Relaxed surfaces of NbVO5 (P4/n)

Miller indices refer to the conventional cell with roughly a = 6.5 Å, c = 4.1 Å. A slab's termination, or an adsorbate's site, needn't be the most stable one. Unless it was free, the lattice is the bulk crystal's, which may come from another functional.

A (001) slab (4 Nb, 20 O and 4 V atoms), relaxed in r2SCAN+rVV10:
28
Lattice="6.6343 0 0 0 6.6343 0 0 0 24.8772" pbc="T T F"
O 1.659 1.659 7.238
Nb 1.659 1.659 8.926
O 3.63 1.406 9.301
O 6.322 1.911 9.301
O 1.911 3.63 9.301
O 1.406 6.322 9.301
V 4.976 1.659 10.284
V 1.659 4.976 10.284
O 5.226 0.244 11.24
O 4.726 3.073 11.24
O 0.244 4.726 11.24
O 3.073 5.226 11.24
O 1.659 1.659 11.396
Nb 4.976 4.976 11.746
Nb 1.659 1.659 13.132
O 4.976 4.976 13.481
O 3.562 1.409 13.637
O 6.39 1.909 13.637
O 1.909 3.562 13.637
O 1.409 6.39 13.637
V 4.976 1.659 14.593
V 1.659 4.976 14.593
O 5.228 0.312 15.576
O 4.723 3.005 15.576
O 0.312 4.723 15.576
O 3.005 5.228 15.576
Nb 4.976 4.976 15.951
O 4.976 4.976 17.639

A (001) slab with H added as an adsorbate (1 H, 4 Nb, 20 O and 4 V atoms, net moment 0.6 μB), relaxed in r2SCAN+rVV10 with the first 20 atoms held:
29
Lattice="6.6343 0 0 0 6.6343 0 0 0 24.8772" pbc="T T F"
O 1.659 1.659 5.988
Nb 1.659 1.659 7.676
O 3.63 1.406 8.051
O 6.322 1.911 8.051
O 1.911 3.63 8.051
O 1.406 6.322 8.051
V 4.976 1.659 9.034
V 1.659 4.976 9.034
O 5.226 0.244 9.99
O 4.726 3.073 9.99
O 0.244 4.726 9.99
O 3.073 5.226 9.99
O 1.659 1.659 10.146
Nb 4.976 4.976 10.496
Nb 1.659 1.659 11.882
O 4.976 4.976 12.231
O 3.562 1.409 12.387
O 6.39 1.909 12.387
O 1.909 3.562 12.387
O 1.409 6.39 12.387
V 4.974 1.667 13.322
V 1.658 4.976 13.317
O 5.212 0.278 14.329
O 4.735 3.053 14.311
O 0.282 4.734 14.308
O 3.034 5.222 14.307
Nb 4.977 4.994 14.518
O 4.969 4.928 16.394
H 4.884 4.166 16.973
